Relaxed surfaces of AsSeSc2 (I41/amd)

Miller indices refer to the conventional cell with roughly a = 5.5 Å, c = 10.9 Å. A slab's termination, or an adsorbate's site, needn't be the most stable one. Unless it was free, the lattice is the bulk crystal's, which may come from another functional.

A (100) slab with Sc4Se4 beyond the crystal's formula (6 As, 16 Sc and 10 Se atoms), relaxed in r2SCAN:
32
Lattice="5.4591 0 0 0 10.9812 0 0 0 25.8182" pbc="T T F"
Se 0 5.374 7.282
Se 2.73 8.353 7.282
Sc 2.73 5.776 7.648
Sc 0 7.95 7.648
Se 2.73 0.043 10.068
Se 0 2.703 10.068
Sc 0 5.54 10.114
Sc 2.73 8.186 10.114
As 2.73 5.448 10.202
As 0 8.278 10.202
Sc 2.73 2.753 10.367
Sc 0 10.973 10.367
Sc 2.73 0.034 12.909
Sc 0 2.711 12.909
As 2.73 2.747 12.909
Sc 2.73 5.442 12.909
Se 0 5.489 12.909
Se 2.73 8.237 12.909
Sc 0 8.285 12.909
As 0 10.979 12.909
Sc 2.73 2.753 15.452
Sc 0 10.973 15.452
As 2.73 5.448 15.616
As 0 8.278 15.616
Sc 0 5.54 15.704
Sc 2.73 8.186 15.704
Se 2.73 0.043 15.75
Se 0 2.703 15.75
Sc 2.73 5.776 18.17
Sc 0 7.95 18.17
Se 0 5.374 18.536
Se 2.73 8.353 18.536

A (100) slab with Sc4Se4 beyond the crystal's formula (16 As, 36 Sc and 20 Se atoms), relaxed in r2SCAN:
72
Lattice="5.4591 0 0 0 21.9624 0 0 0 28.5477" pbc="T T F"
Se 0 5.325 7.229
Se 2.73 8.312 7.2
Sc 2.73 5.735 7.597
Sc 0 7.907 7.573
Sc 0 5.541 10.045
Sc 2.73 8.159 10.017
Se 2.73 11.07 10.024
Se 0 13.749 10.028
Se 0 2.649 10.113
As 0 8.3 10.118
As 2.73 16.486 10.067
As 0 19.225 10.099
Se 2.73 21.947 10.121
As 2.73 5.409 10.152
Sc 2.73 2.727 10.43
Sc 0 10.995 10.366
Sc 2.73 13.847 10.394
Sc 0 16.562 10.351
Sc 2.73 19.139 10.378
Sc 0 21.85 10.459
Sc 2.73 5.438 12.844
Se 0 5.479 12.846
Se 2.73 8.243 12.81
Sc 0 8.289 12.811
Sc 2.73 11.046 12.828
Sc 0 2.682 12.927
As 0 10.984 12.929
Sc 0 13.678 12.874
Sc 2.73 16.41 12.902
Sc 0 19.273 12.935
Sc 2.73 0.053 12.979
As 2.73 2.738 13.004
As 2.73 13.736 12.962
Se 0 16.484 12.959
Se 2.73 19.209 12.992
As 0 21.955 13.036
As 2.73 5.498 15.544
As 0 8.243 15.511
Sc 0 5.554 15.621
Sc 2.73 8.183 15.569
Sc 0 10.925 15.613
Se 2.73 10.99 15.556
Se 0 13.714 15.589
Sc 2.73 13.788 15.646
As 2.73 16.462 15.586
As 0 19.214 15.619
Se 0 2.757 15.702
Sc 2.73 2.798 15.704
Sc 0 16.521 15.674
Sc 2.73 19.153 15.719
Sc 0 21.909 15.737
Se 2.73 21.955 15.738
Sc 2.73 5.509 18.117
Sc 0 8.348 18.089
Sc 2.73 11.06 18.169
Sc 0 13.637 18.197
Sc 2.73 16.351 18.154
Sc 0 19.204 18.181
As 2.73 2.827 18.395
Se 0 5.587 18.434
Se 2.73 8.251 18.426
As 0 10.973 18.449
As 0 21.899 18.43
Sc 2.73 0.077 18.53
Sc 0 2.695 18.503
As 2.73 13.712 18.481
Se 0 16.45 18.52
Se 2.73 19.128 18.524
Sc 0 0.329 20.975
Sc 2.73 2.501 20.951
Se 0 2.911 21.318
Se 2.73 21.886 21.347

A (100) slab with Sc4Se4 beyond the crystal's formula (16 As, 36 Sc and 20 Se atoms), relaxed in r2SCAN:
72
Lattice="5.4591 0 0 0 21.9624 0 0 0 25.8182" pbc="T T F"
As 0 0 7.344
As 2.73 2.745 7.344
Se 0 5.343 7.284
Se 2.73 8.13 7.258
Se 0 16.578 7.258
Se 2.73 19.365 7.284
Sc 2.73 0.122 7.6
Sc 0 2.624 7.6
Sc 2.73 5.388 7.65
Sc 0 7.882 7.631
Sc 2.73 16.826 7.631
Sc 0 19.32 7.65
Se 2.73 11.017 10.048
Se 0 13.691 10.048
Sc 0 5.579 10.141
Sc 2.73 8.202 10.065
Sc 0 16.506 10.065
Sc 2.73 19.129 10.141
Se 2.73 0.005 10.217
Se 0 2.741 10.217
Sc 2.73 2.823 10.169
As 2.73 5.498 10.234
As 0 8.292 10.176
As 2.73 16.416 10.176
As 0 19.21 10.234
Sc 0 21.885 10.169
Sc 0 10.983 10.364
Sc 2.73 13.725 10.364
Sc 2.73 0.069 12.909
Sc 0 2.676 12.909
As 2.73 2.75 12.909
Sc 2.73 5.426 12.909
Se 0 5.501 12.909
Sc 0 8.292 12.909
Se 2.73 8.253 12.909
As 0 10.982 12.909
Sc 2.73 11.027 12.909
Sc 0 13.68 12.909
As 2.73 13.726 12.909
Sc 2.73 16.415 12.909
Se 0 16.455 12.909
Se 2.73 19.207 12.909
Sc 0 19.282 12.909
As 0 21.958 12.909
Sc 0 10.983 15.454
Sc 2.73 13.725 15.454
Se 2.73 0.005 15.601
Se 0 2.741 15.601
Sc 2.73 2.823 15.649
As 2.73 5.498 15.584
As 0 8.292 15.642
As 2.73 16.416 15.642
As 0 19.21 15.584
Sc 0 21.885 15.649
Sc 0 5.579 15.677
Sc 2.73 19.129 15.677
Sc 2.73 8.202 15.753
Se 2.73 11.017 15.77
Se 0 13.691 15.77
Sc 0 16.506 15.753
Sc 2.73 0.122 18.218
Sc 0 2.624 18.218
Sc 2.73 5.388 18.168
Sc 0 7.882 18.187
Sc 2.73 16.826 18.187
Sc 0 19.32 18.168
As 0 0 18.475
As 2.73 2.745 18.475
Se 0 5.343 18.534
Se 2.73 19.365 18.534
Se 2.73 8.13 18.56
Se 0 16.578 18.56

A (100) slab (8 As, 16 Sc and 8 Se atoms), relaxed in r2SCAN:
32
Lattice="5.4591 0 0 0 10.9812 0 0 0 23.0886" pbc="T T F"
As 2.73 2.751 7.327
Se 0 5.512 7.317
Se 2.73 8.214 7.317
As 0 10.976 7.327
Sc 2.73 0.078 7.604
Sc 0 2.667 7.604
Sc 2.73 5.397 7.666
Sc 0 8.329 7.666
Se 2.73 0.006 10.214
Se 0 2.739 10.214
Sc 2.73 2.806 10.16
As 2.73 5.485 10.239
Sc 0 5.556 10.15
As 0 8.241 10.239
Sc 2.73 8.17 10.15
Sc 0 10.921 10.16
As 2.73 2.751 12.85
As 0 10.976 12.85
Sc 2.73 0.066 12.939
Sc 0 2.68 12.939
Sc 2.73 5.43 12.929
Se 0 5.497 12.874
Se 2.73 8.23 12.874
Sc 0 8.296 12.929
Sc 2.73 2.839 15.423
Sc 0 10.888 15.423
Sc 0 5.569 15.484
Sc 2.73 8.157 15.484
Se 2.73 0.022 15.771
Se 0 2.724 15.771
As 2.73 5.485 15.762
As 0 8.241 15.762

A (100) slab with Sc2Se2 beyond the crystal's formula (16 As, 34 Sc and 18 Se atoms), relaxed in r2SCAN:
68
Lattice="5.4591 0 0 0 21.9624 0 0 0 25.8182" pbc="T T F"
Se 0 16.562 7.243
As 2.73 2.634 7.338
Se 0 5.383 7.278
Se 2.73 19.315 7.312
As 0 21.939 7.368
Sc 2.73 0.027 7.632
Sc 0 2.617 7.589
Sc 2.73 5.14 7.583
Sc 2.73 16.782 7.628
Sc 0 19.302 7.678
Se 0 13.661 10.018
Sc 0 16.469 10.044
As 2.73 5.552 10.145
Sc 0 5.676 10.058
As 0 8.311 10.095
Se 2.73 10.99 10.055
Se 0 2.745 10.206
Sc 2.73 2.817 10.177
As 2.73 16.403 10.169
Sc 2.73 19.112 10.184
Sc 0 21.869 10.199
Se 2.73 21.951 10.238
Sc 2.73 13.709 10.336
As 0 19.19 10.26
Sc 2.73 8.271 10.4
Sc 0 10.927 10.385
Se 0 16.453 12.807
Sc 2.73 0.074 12.908
Sc 0 2.671 12.91
As 2.73 2.754 12.899
Sc 2.73 5.428 12.862
Se 0 5.511 12.853
Sc 0 8.302 12.944
As 0 10.985 12.934
Sc 2.73 11.044 12.942
Sc 0 13.664 12.876
As 2.73 13.723 12.884
Sc 2.73 16.406 12.874
As 0 21.954 12.919
Se 2.73 8.255 13.011
Se 2.73 19.197 12.965
Sc 0 19.28 12.956
Sc 2.73 13.781 15.434
Sc 0 16.437 15.418
Sc 0 10.998 15.482
Se 2.73 0.001 15.612
Se 0 2.757 15.58
Sc 2.73 2.839 15.619
As 2.73 5.518 15.558
Sc 0 5.596 15.634
As 0 8.304 15.649
Sc 0 21.89 15.641
As 2.73 16.397 15.723
As 0 19.156 15.674
Sc 2.73 8.239 15.774
Se 2.73 11.047 15.8
Se 0 13.717 15.763
Sc 2.73 19.032 15.76
Sc 2.73 5.406 18.14
Sc 2.73 0.128 18.229
Sc 0 2.718 18.186
Sc 0 7.925 18.19
Sc 0 19.567 18.235
As 0 0.111 18.481
As 2.73 2.769 18.45
Se 0 5.393 18.506
Se 2.73 19.324 18.54
Se 2.73 8.146 18.575
